Relaxed point defects in PbCa4O5 (I4/m)

Each is one defect in a periodic cell, named by the atoms that it adds and removes. Nearby atoms may have rearranged, and its site needn't be the most stable one. Unless it was free, the lattice is the bulk crystal's, which may come from another functional.

Pb in place of one O atom (Ca32O39Pb9, charge +4), loosely relaxed in r2SCAN:
80
Lattice="-7.7264 7.7264 0 -7.7264 -7.7264 0 -7.7264 0 9.7905" pbc="T T T"
Ca -6.173 -4.671 0.03
O -3.838 -3.814 0.003
Ca -9.22 -3.074 0.03
O -10.1 -0.865 0.029
O -8.543 2.452 0.031
Ca -6.22 3.024 0.005
O -6.851 5.236 0.044
O -6.9 -2.454 0.07
Ca -12.2 -1.674 0.077
Ca -4.703 -1.526 0.068
O -2.404 -0.733 0.1
O -5.325 0.817 0.067
O -12.899 0.891 0.075
Ca -9.245 4.677 0.052
O -8.608 -5.42 0.17
Pb -8.564 -7.395 1.221
O -7.759 0.062 2.183
O -10.437 -6.482 2.436
Ca -12.98 0.781 2.448
Ca -8.541 2.359 2.443
Pb -11.622 -3.838 2.518
O -9.195 -2.893 2.515
Ca -14.632 -2.482 2.472
Ca -6.949 -2.251 2.487
O -12.419 -1.524 2.463
Ca -10.022 -0.751 2.455
Ca -5.469 0.82 2.48
O -10.782 1.471 2.478
O -14.02 2.925 2.474
O -6.295 3.05 2.488
Pb -11.66 3.761 2.476
O -9.143 4.744 2.503
O -4.859 -1.393 2.56
Ca -8.552 -4.992 2.7
Ca -10.436 6.651 2.783
Pb -15.388 -0.081 4.756
Ca -10.689 -6.218 4.894
Ca -13.92 -4.631 4.92
O -11.579 -3.815 4.868
O -6.918 -2.523 4.923
O -14.619 -2.389 4.923
Ca -12.366 -1.539 4.925
O -10.152 -0.765 4.941
Pb -7.777 0.062 4.857
O -13.075 0.75 4.893
O -5.213 0.914 4.876
Ca -10.811 1.534 4.931
O -8.565 2.392 4.915
Ca -13.909 2.996 4.893
O -11.605 3.8 4.896
Ca -9.293 -2.982 4.985
O -17.993 -0.93 5.043
O -16.278 2.488 4.968
Ca -9.268 4.613 4.957
Ca -12.54 6.215 5.027
O -15.443 -0.052 6.904
O -7.964 0.117 7.067
Ca -12.846 -6.644 7.155
Ca -14.705 5.081 7.209
Ca -13.171 0.755 7.334
O -18.358 1.377 7.348
Ca -16.248 2.266 7.328
Pb -11.588 3.843 7.337
O -14.062 -4.684 7.388
Pb -11.534 -3.75 7.401
O -16.877 -3.073 7.41
O -9.215 -2.972 7.41
Ca -14.643 -2.367 7.369
O -12.391 -1.447 7.417
Ca -17.685 -0.816 7.352
Ca -10.09 -0.723 7.385
O -10.867 1.599 7.379
Ca -8.531 2.355 7.359
O -14.006 2.922 7.355
O -12.896 6.545 7.571
Pb -14.59 7.379 8.944
Pb -15.449 -0.004 9.761
Ca -18.443 1.543 9.768
Ca -10.947 1.628 9.78
O -11.558 3.846 9.77

Pb in place of one O atom (Ca32O39Pb9, charge -2), loosely relaxed in r2SCAN:
80
Lattice="-7.7264 7.7264 0 -7.7264 -7.7264 0 -7.7264 0 9.7905" pbc="T T T"
Ca -6.231 -4.704 0.036
Ca -12.426 -1.498 0.036
Pb -7.723 -0.012 0.034
Ca -3.023 1.492 0.038
Ca -9.221 4.699 0.037
O -10.893 -6.279 2.448
Ca -8.621 -5.11 2.448
O -12.285 -1.452 2.449
O -4.82 -1.453 2.449
Ca -10.021 -0.784 2.45
O -7.726 -0.002 2.449
Ca -12.826 0.896 2.447
O -10.63 1.45 2.45
Ca -8.505 2.293 2.448
O -6.273 2.907 2.448
O -14.004 3.165 2.448
Pb -11.588 3.862 2.45
O -9.174 4.557 2.449
Pb -11.588 -3.865 2.45
O -9.178 -2.912 2.451
Ca -14.556 -2.622 2.452
Ca -6.945 -2.297 2.451
Pb -15.45 -0.005 2.451
Ca -5.432 0.781 2.45
Ca -10.349 6.828 2.452
Ca -10.752 -6.232 4.86
Ca -13.896 -4.721 4.943
O -11.59 -3.865 4.896
Ca -9.284 -3.009 4.943
O -14.56 -2.561 4.945
O -6.91 -2.46 4.922
Ca -12.428 -1.495 4.859
O -18.013 -0.892 4.944
O -10.187 -0.82 4.923
Pb -7.728 0.009 4.863
O -5.264 0.817 4.924
O -12.893 0.892 4.944
Ca -10.734 1.556 4.942
O -8.545 2.464 4.926
O -16.344 2.558 4.944
Ca -13.955 3.026 4.86
O -11.59 3.863 4.896
Ca -9.219 4.702 4.86
Ca -12.446 6.17 4.943
Pb -15.455 0.01 5.096
O -7.727 -0.001 7.111
Ca -13.1 -6.931 7.35
Pb -11.589 -3.865 7.345
O -16.888 -3.005 7.325
Ca -14.654 -2.355 7.34
O -12.449 -1.438 7.325
Ca -17.804 -0.799 7.342
Ca -10.078 -0.798 7.349
Ca -13.098 0.795 7.341
O -18.454 1.434 7.324
Ca -16.248 2.35 7.344
O -14.017 3 7.324
Pb -11.588 3.862 7.345
Ca -14.657 5.374 7.348
O -14.016 -4.726 7.364
O -9.162 -3.004 7.365
O -10.728 1.434 7.364
Ca -8.523 2.351 7.35
O -12.45 6.289 7.365
O -15.451 -0.007 7.575
Pb -7.724 -0.008 9.59
O -16.344 -5.168 9.747
Ca -17.009 -3.009 9.745
Ca -12.444 -1.56 9.745
O -10.286 -0.895 9.746
O -20.618 0.889 9.748
Ca -18.459 1.554 9.745
Ca -13.895 3.006 9.745
O -14.56 5.165 9.747
O -14.633 -2.467 9.765
O -17.914 -0.82 9.766
O -12.99 0.816 9.767
O -16.268 2.457 9.769
O -19.314 3.861 9.788
O -11.588 3.861 9.789

Pb in place of one O atom (Ca32O39Pb9, charge -4), loosely relaxed in r2SCAN:
80
Lattice="-7.7264 7.7264 0 -7.7264 -7.7264 0 -7.7264 0 9.7905" pbc="T T T"
O -6.976 -2.501 0.007
Ca -12.442 -1.384 0.047
Ca -9.225 4.787 0.044
Ca -6.322 -4.836 0.092
Ca -2.939 1.384 0.078
O -6.722 5.045 0.067
O -2.819 -0.937 0.165
O -12.654 1.065 0.185
Pb -15.482 0.084 2.124
Pb -11.626 -3.863 2.43
O -7.732 0.044 2.361
Ca -5.435 0.77 2.446
Ca -8.48 2.329 2.445
Pb -11.602 3.854 2.421
O -10.93 -6.247 2.506
Ca -8.662 -5.064 2.519
O -9.194 -2.872 2.479
Ca -14.556 -2.582 2.474
Ca -6.971 -2.293 2.458
O -4.869 -1.463 2.532
O -12.273 -1.423 2.491
Ca -10.017 -0.753 2.451
Ca -12.798 0.898 2.49
O -10.582 1.477 2.532
O -6.246 2.915 2.499
O -14.026 3.211 2.506
O -9.179 4.575 2.475
Ca -10.373 6.818 2.481
O -11.601 -3.86 4.832
Pb -15.464 0.01 4.82
Pb -7.72 0.014 4.843
O -11.584 3.853 4.833
Ca -10.788 -6.233 4.883
O -14.559 -2.545 4.924
Ca -12.405 -1.492 4.879
O -18.058 -0.904 4.92
O -10.169 -0.825 4.946
O -12.831 0.897 4.947
O -8.523 2.482 4.897
O -16.363 2.562 4.902
Ca -13.936 3.009 4.858
Ca -9.238 4.703 4.851
Ca -13.904 -4.715 4.973
Ca -9.302 -3.003 4.966
O -6.922 -2.487 4.981
O -5.291 0.819 4.953
Ca -10.693 1.553 4.975
Ca -12.464 6.157 4.957
O -7.859 0.29 6.99
O -9.174 -3.079 7.321
O -16.902 -2.982 7.31
Ca -14.671 -2.342 7.327
O -12.468 -1.457 7.328
Ca -17.789 -0.789 7.307
Ca -13.103 0.775 7.328
O -18.435 1.429 7.326
Ca -16.237 2.307 7.303
O -14.015 2.971 7.326
O -12.397 6.266 7.333
Ca -13.124 -6.934 7.434
O -14.019 -4.701 7.397
Pb -11.599 -3.871 7.377
Ca -10.042 -0.798 7.431
O -15.432 -0.033 7.446
O -10.76 1.418 7.403
Ca -8.543 2.394 7.393
Pb -11.566 3.853 7.381
Ca -14.626 5.254 7.355
Pb -15.287 7.285 9.272
O -16.39 -5.128 9.734
O -11.538 -3.828 9.717
Ca -18.355 1.605 9.749
O -11.566 3.849 9.73
Ca -17.034 -3.012 9.765
Ca -12.54 -1.608 9.753
O -17.89 -0.812 9.764
Pb -15.456 -0.01 9.765
O -13.021 0.8 9.784
O -16.194 2.479 9.77
Ca -13.852 2.963 9.768

Pb in place of one O atom (Ca32O39Pb9, charge +3, atomic moments summing to 0.7 μB), loosely relaxed in r2SCAN:
80
Lattice="-7.7264 7.7264 0 -7.7264 -7.7264 0 -7.7264 0 9.7905" pbc="T T T"
Ca -6.185 -4.672 0.041
O -11.562 -3.877 0.012
O -3.839 -3.808 0.018
Ca -9.226 -3.067 0.036
Ca -3.221 1.611 0.002
O -8.551 2.46 0.044
Ca -9.241 4.69 0.044
O -6.903 -2.453 0.061
Ca -12.205 -1.664 0.067
Ca -4.709 -1.524 0.054
O -10.106 -0.861 0.052
O -5.338 0.812 0.056
O -12.894 0.918 0.085
O -6.845 5.199 0.058
O -8.632 -5.389 0.189
O -2.423 -0.727 0.17
Pb -8.466 -7.396 1.206
O -7.764 0.048 2.189
O -10.724 -6.322 2.491
Pb -11.641 -3.868 2.519
O -9.189 -2.897 2.519
Ca -14.623 -2.48 2.471
Ca -6.953 -2.276 2.486
O -12.477 -1.434 2.462
O -4.85 -1.411 2.523
Ca -10.042 -0.759 2.473
Ca -12.974 0.821 2.457
Ca -5.452 0.826 2.486
O -10.762 1.477 2.485
Ca -8.542 2.345 2.453
O -14.066 2.941 2.482
O -6.304 3.037 2.496
Pb -11.632 3.796 2.476
O -9.158 4.767 2.496
Ca -8.618 -5.009 2.693
Ca -10.442 6.746 2.713
Pb -15.416 -0.067 4.766
Ca -10.74 -6.186 4.901
Ca -13.922 -4.65 4.945
O -11.587 -3.833 4.904
O -6.906 -2.504 4.922
O -14.629 -2.414 4.916
Ca -12.387 -1.53 4.914
O -10.17 -0.786 4.937
Pb -7.771 0.05 4.851
O -13.041 0.788 4.898
O -5.255 0.879 4.905
Ca -10.797 1.535 4.946
O -8.558 2.411 4.918
Ca -13.92 2.999 4.891
O -11.598 3.835 4.896
Ca -9.267 4.634 4.938
Ca -9.289 -2.982 4.994
O -17.923 -0.875 4.976
O -16.298 2.477 4.962
Ca -12.474 6.18 4.995
O -15.449 -0.046 6.93
O -7.994 0.123 7.062
Ca -12.847 -6.759 7.181
Ca -14.626 5.116 7.205
Ca -17.754 -0.829 7.338
Ca -13.158 0.761 7.328
Ca -16.248 2.279 7.331
O -14.037 -4.716 7.396
Pb -11.553 -3.773 7.406
O -16.878 -3.063 7.406
O -9.16 -2.978 7.408
Ca -14.655 -2.358 7.359
O -12.414 -1.457 7.409
Ca -10.1 -0.746 7.382
O -18.38 1.404 7.356
O -10.828 1.489 7.388
Ca -8.543 2.349 7.36
O -14.021 2.937 7.352
Pb -11.563 3.837 7.35
O -12.468 6.347 7.375
Pb -14.588 7.358 8.964
Pb -15.466 -0.003 9.748
Ca -18.446 1.546 9.776
Ca -13.947 3.008 9.787

Pb in place of one O atom (Ca32O39Pb9, charge +1, atomic moments summing to 0.7 μB), loosely relaxed in r2SCAN:
80
Lattice="-7.7264 7.7264 0 -7.7264 -7.7264 0 -7.7264 0 9.7905" pbc="T T T"
Ca -6.234 -4.684 0
O -11.595 -3.809 0.034
Pb -7.756 0.023 0.012
O -5.227 0.876 0.041
Ca -9.261 4.664 0.002
Ca -2.952 1.459 0.063
O -10.183 -6.598 2.444
Ca -8.524 -4.908 2.446
Pb -11.602 -3.809 2.444
O -9.244 -2.817 2.442
Ca -14.661 -2.572 2.441
Ca -6.969 -2.238 2.446
O -12.433 -1.54 2.445
O -4.911 -1.369 2.442
Ca -10.063 -0.721 2.445
Pb -15.789 0.133 2.429
O -7.776 0.062 2.443
Ca -12.965 0.849 2.441
Ca -5.495 0.807 2.44
O -10.778 1.491 2.442
Ca -8.547 2.319 2.442
O -6.283 2.992 2.443
O -13.962 3.154 2.446
Pb -11.657 3.775 2.444
O -9.166 4.534 2.443
Ca -10.444 6.531 2.448
Ca -10.68 -6.265 4.826
O -5.227 0.874 4.841
Ca -13.895 -4.677 4.918
O -11.596 -3.807 4.857
O -6.926 -2.455 4.898
O -14.59 -2.443 4.923
Ca -12.378 -1.538 4.919
O -17.976 -0.913 4.939
O -10.168 -0.778 4.898
Pb -7.757 0.028 4.875
O -13.003 0.805 4.907
O -8.563 2.427 4.905
O -16.307 2.54 4.934
Ca -13.96 3.043 4.891
O -11.62 3.831 4.905
Ca -9.261 4.664 4.885
Ca -12.461 6.187 4.927
Ca -9.285 -2.997 4.959
Ca -10.788 1.553 4.956
Pb -15.335 -0.069 5.184
O -7.733 0.009 7.227
Ca -13.062 -6.906 7.261
O -14.013 -4.722 7.336
Pb -11.587 -3.873 7.333
O -16.882 -3 7.316
O -12.465 -1.421 7.339
Ca -17.831 -0.807 7.318
O -18.464 1.433 7.306
Ca -16.26 2.374 7.338
Ca -8.535 2.374 7.339
O -14.013 3.003 7.342
Pb -11.586 3.853 7.345
Ca -14.647 5.339 7.3
O -12.465 6.306 7.34
O -9.155 -2.999 7.359
Ca -14.647 -2.386 7.376
Ca -10.105 -0.807 7.36
Ca -13.065 0.819 7.411
O -10.738 1.434 7.368
O -15.465 0.01 7.454
Pb -7.607 -0.065 9.503
O -16.306 -5.188 9.736
Ca -17.012 -3 9.717
O -10.249 -0.914 9.738
Ca -18.514 1.551 9.72
O -11.62 -3.896 9.777
O -14.653 -2.457 9.781
Ca -20.103 -1.539 9.758
Ca -12.46 -1.539 9.751
O -17.894 -0.779 9.779
O -20.73 0.805 9.765
O -16.291 2.425 9.772
Ca -13.898 3.049 9.76
O -14.59 5.283 9.755

Pb in place of one O atom (Ca32O39Pb9, charge -1, atomic moments summing to 0.7 μB), loosely relaxed in r2SCAN:
80
Lattice="-7.7264 7.7264 0 -7.7264 -7.7264 0 -7.7264 0 9.7905" pbc="T T T"
Ca -6.223 -4.695 0.04
Ca -12.418 -1.505 0.036
Pb -7.724 -0.003 0.013
Ca -3.033 1.499 0.039
O -11.589 3.862 0
O -3.862 3.859 0
Ca -9.227 4.692 0.035
Ca -8.619 -5.103 2.449
Pb -11.589 -3.865 2.45
O -9.181 -2.907 2.447
O -12.283 -1.45 2.448
Ca -10.024 -0.779 2.449
O -7.726 -0.002 2.448
Ca -5.427 0.774 2.449
Ca -12.823 0.893 2.445
O -10.628 1.453 2.449
Ca -8.501 2.297 2.447
Pb -11.589 3.861 2.449
O -9.173 4.555 2.445
O -10.895 -6.28 2.451
Ca -14.558 -2.631 2.45
Ca -6.949 -2.302 2.451
O -4.823 -1.457 2.45
Pb -15.451 0.004 2.46
O -6.271 2.901 2.451
O -14.006 3.167 2.452
Ca -10.355 6.832 2.454
Ca -10.76 -6.224 4.862
Ca -13.897 -4.714 4.942
O -11.59 -3.862 4.898
Ca -9.279 -3.014 4.941
O -6.91 -2.449 4.918
Ca -12.418 -1.502 4.859
O -10.175 -0.817 4.917
Pb -7.728 0.001 4.883
O -5.278 0.813 4.916
Ca -10.741 1.553 4.941
O -8.542 2.449 4.915
O -16.331 2.532 4.949
Ca -13.949 3.033 4.863
O -11.587 3.862 4.897
Ca -9.227 4.693 4.858
Ca -12.438 6.169 4.942
O -14.572 -2.533 4.964
O -17.985 -0.88 4.959
O -12.921 0.878 4.953
Pb -15.452 -0.011 5.104
O -7.723 -0.001 7.236
Ca -13.075 -6.923 7.336
Pb -11.588 -3.864 7.345
O -16.886 -3 7.326
O -12.453 -1.435 7.328
Ca -10.101 -0.807 7.34
Ca -13.077 0.803 7.348
O -18.451 1.433 7.327
Ca -16.255 2.371 7.348
Ca -8.532 2.377 7.334
O -14.018 2.998 7.329
Pb -11.589 3.861 7.344
Ca -14.649 5.351 7.342
O -14.018 -4.729 7.363
O -9.16 -3.002 7.36
Ca -14.646 -2.38 7.354
Ca -17.828 -0.806 7.353
O -15.455 -0.002 7.45
O -10.725 1.431 7.36
O -12.453 6.291 7.362
Pb -7.727 0.01 9.586
O -16.331 -5.197 9.725
Ca -17.009 -3.017 9.746
Ca -12.437 -1.557 9.748
O -10.258 -0.882 9.736
O -20.645 0.878 9.73
Ca -18.465 1.554 9.748
Ca -13.899 3.009 9.748
O -14.571 5.189 9.74
O -14.637 -2.452 9.774
O -17.9 -0.817 9.772
O -13.002 0.813 9.772
O -16.268 2.446 9.771

Pb in place of one O atom (Ca32O39Pb9, charge -3, atomic moments summing to 0.6 μB), loosely relaxed in r2SCAN:
80
Lattice="-7.7264 7.7264 0 -7.7264 -7.7264 0 -7.7264 0 9.7905" pbc="T T T"
Ca -12.4 -1.461 0.044
O -2.729 -0.926 0.041
Ca -9.243 4.717 0.041
O -6.755 5.058 0.035
Ca -6.299 -4.784 0.073
O -12.738 0.994 0.051
Ca -2.962 1.422 0.068
Pb -15.474 0.074 2.23
Pb -11.615 -3.865 2.444
O -7.73 0.035 2.401
Ca -12.809 0.885 2.448
Ca -8.492 2.317 2.444
Pb -11.601 3.858 2.437
O -10.919 -6.258 2.483
Ca -8.649 -5.071 2.499
O -9.185 -2.882 2.473
Ca -14.567 -2.589 2.467
Ca -6.963 -2.287 2.462
O -4.849 -1.459 2.498
O -12.273 -1.437 2.472
Ca -10.013 -0.766 2.454
Ca -5.432 0.775 2.452
O -10.606 1.467 2.488
O -6.253 2.917 2.48
O -14.015 3.202 2.481
O -9.182 4.568 2.462
Ca -10.366 6.818 2.45
Ca -10.78 -6.228 4.876
O -11.601 -3.855 4.89
O -14.566 -2.55 4.926
Ca -12.41 -1.491 4.878
O -18.037 -0.898 4.92
O -10.177 -0.815 4.939
Pb -15.458 -0.002 4.922
Pb -7.725 0.025 4.864
O -5.286 0.82 4.942
O -12.863 0.892 4.932
O -8.529 2.468 4.892
O -16.36 2.569 4.917
Ca -13.946 3.016 4.856
O -11.585 3.853 4.889
Ca -9.239 4.697 4.856
Ca -13.897 -4.717 4.966
Ca -9.291 -2.994 4.973
O -6.91 -2.477 4.955
Ca -10.714 1.553 4.962
Ca -12.459 6.168 4.961
O -7.821 0.248 7.051
O -16.906 -2.982 7.307
Ca -14.674 -2.342 7.333
O -12.469 -1.456 7.322
Ca -17.8 -0.789 7.318
Ca -13.099 0.773 7.335
O -18.439 1.437 7.318
Ca -16.238 2.329 7.32
O -14.007 2.973 7.321
Ca -14.62 5.267 7.333
Ca -13.116 -6.924 7.41
O -14.003 -4.691 7.38
Pb -11.604 -3.868 7.367
O -9.151 -3.022 7.351
Ca -10.063 -0.783 7.403
O -10.757 1.445 7.382
Ca -8.533 2.392 7.372
Pb -11.57 3.849 7.365
O -12.436 6.286 7.354
O -15.446 -0.016 7.497
Pb -15.308 7.329 9.406
O -16.374 -5.135 9.721
Ca -18.397 1.582 9.747
O -19.295 -3.872 9.785
O -11.566 -3.848 9.782
Ca -17.016 -3.006 9.753
O -14.677 -2.481 9.785
Ca -12.506 -1.585 9.753
O -17.886 -0.811 9.763
Pb -15.453 -0.014 9.788
O -13.01 0.802 9.782
O -16.225 2.46 9.767
Ca -13.865 2.963 9.761

Pb in place of one O atom (Ca32O39Pb9, charge -5, atomic moments summing to 0.6 μB), loosely relaxed in r2SCAN:
80
Lattice="-7.7264 7.7264 0 -7.7264 -7.7264 0 -7.7264 0 9.7905" pbc="T T T"
O -6.963 -2.513 0
O -8.739 -5.015 0.125
Ca -6.352 -4.895 0.084
Ca -12.548 -1.336 0.074
Ca -2.89 1.324 0.085
Ca -9.13 4.874 0.072
O -6.716 5.004 0.129
O -2.816 -1.017 0.262
O -12.638 1.026 0.256
Pb -15.459 0.009 2.124
O -7.746 0.039 2.266
Pb -11.598 -3.867 2.405
Ca -6.975 -2.323 2.425
Ca -10.04 -0.746 2.431
Ca -5.414 0.753 2.427
Ca -8.472 2.325 2.434
Pb -11.587 3.854 2.401
O -10.916 -6.276 2.519
Ca -8.656 -5.086 2.496
O -9.2 -2.86 2.52
Ca -14.531 -2.624 2.491
O -12.274 -1.445 2.515
Ca -12.805 0.916 2.529
O -6.234 2.878 2.514
O -14.018 3.188 2.522
O -9.168 4.552 2.51
Ca -10.38 6.797 2.532
O -4.89 -1.474 2.563
O -10.577 1.49 2.554
Pb -7.693 -0.033 4.725
O -11.59 -3.867 4.765
Pb -15.457 0.005 4.826
O -11.582 3.855 4.766
Ca -10.771 -6.232 4.879
O -14.541 -2.583 4.933
Ca -12.41 -1.499 4.878
O -10.177 -0.819 4.926
O -5.273 0.809 4.945
O -8.515 2.466 4.918
O -16.365 2.58 4.932
Ca -13.945 3.027 4.879
Ca -9.222 4.686 4.873
Ca -13.896 -4.738 4.964
Ca -9.295 -2.996 4.958
O -6.926 -2.477 4.978
O -18.065 -0.917 4.955
O -12.831 0.908 4.957
Ca -10.684 1.562 4.972
Ca -12.473 6.144 4.974
O -7.808 0.119 6.819
O -16.896 -2.995 7.329
O -9.169 -3.044 7.346
Ca -14.674 -2.352 7.324
O -12.466 -1.446 7.334
Ca -17.797 -0.784 7.322
Ca -13.108 0.779 7.324
O -18.439 1.441 7.333
Ca -16.229 2.335 7.316
O -14.008 2.988 7.334
Ca -13.12 -6.913 7.392
O -14.011 -4.686 7.365
Pb -11.583 -3.863 7.372
Ca -10.05 -0.799 7.378
O -15.452 -0.005 7.433
O -10.761 1.429 7.385
Ca -8.515 2.322 7.424
Pb -11.578 3.855 7.387
Ca -14.653 5.362 7.429
O -12.429 6.302 7.367
Pb -7.705 -0.055 9.16
O -11.551 -3.859 9.651
Ca -12.532 -1.63 9.749
Pb -15.449 -0.012 9.739
O -11.588 3.869 9.665
Ca -17.06 -2.962 9.756
O -17.916 -0.781 9.773
O -12.991 0.777 9.779
Ca -18.365 1.62 9.751
O -16.195 2.47 9.777
Ca -13.84 2.954 9.757

Pb in place of one Ca atom (Ca31O40Pb9, charge +2), loosely relaxed in r2SCAN:
80
Lattice="-7.7264 7.7264 0 -7.7264 -7.7264 0 -7.7264 0 9.7905" pbc="T T T"
O -7 -2.11 0
O -2.395 -0.817 -0.001
O -5.455 0.785 -0.001
O -6.902 5.319 0
O -7.736 0.024 2.161
O -10.789 -6.315 2.422
O -9.153 -3.013 2.441
O -12.41 -1.422 2.421
O -4.713 -1.434 2.438
O -6.298 3.025 2.441
O -9.159 4.672 2.429
Ca -8.559 -5.389 2.46
Pb -11.595 -3.862 2.455
Ca -14.646 -2.346 2.46
Ca -6.929 -2.346 2.47
Ca -10.069 -0.792 2.46
O -15.467 -0.015 2.541
Ca -13.11 0.805 2.468
Ca -5.391 0.796 2.461
O -10.746 1.438 2.452
Ca -8.523 2.339 2.474
O -14.069 3.006 2.543
Pb -11.559 3.861 2.464
Ca -10.084 6.915 2.464
Ca -10.806 -6.198 4.885
Ca -13.926 -4.66 4.883
O -11.584 -3.861 4.895
Ca -9.259 -3.072 4.885
O -14.622 -2.41 4.873
O -6.899 -2.412 4.916
Ca -12.383 -1.535 4.889
O -17.874 -0.837 4.878
O -10.144 -0.835 4.909
Pb -15.461 0.001 4.862
Pb -7.733 -0.001 4.916
O -13.043 0.818 4.884
O -5.316 0.821 4.904
Ca -10.805 1.529 4.896
O -16.303 2.41 4.884
O -8.577 2.409 4.902
Ca -13.925 3.067 4.898
O -11.584 3.865 4.885
Ca -9.257 4.655 4.896
Ca -12.387 6.192 4.892
O -14.07 -4.719 7.241
O -7.745 -0.011 7.235
Ca -13.11 -6.922 7.315
Pb -11.557 -3.866 7.32
O -16.879 -3.013 7.342
Ca -14.654 -2.347 7.318
O -12.437 -1.436 7.346
Ca -17.793 -0.792 7.329
Ca -10.085 -0.81 7.323
Ca -13.116 0.796 7.327
O -18.473 1.436 7.327
Ca -16.25 2.338 7.314
Ca -8.561 2.341 7.324
O -14.025 3.026 7.341
Pb -11.597 3.866 7.329
Ca -14.646 5.383 7.327
O -9.16 -3.053 7.355
O -10.789 1.412 7.36
O -12.411 6.305 7.363
O -15.459 0.024 7.619
O -16.389 -5.321 9.785
Pb -13.922 -4.696 9.785
O -19.329 -3.842 9.785
Ca -17.002 -3.059 9.786
Ca -20.113 -1.532 9.787
Ca -12.364 -1.545 9.786
O -17.721 -0.755 9.789
Pb -15.45 0.027 9.784
Pb -7.785 -0.04 9.782
O -20.705 0.811 9.787
Ca -18.497 1.549 9.785
Ca -10.828 1.538 9.787
O -16.199 2.248 9.789
Ca -13.909 3.083 9.787
O -19.13 3.886 9.784
Ca -16.96 4.657 9.788
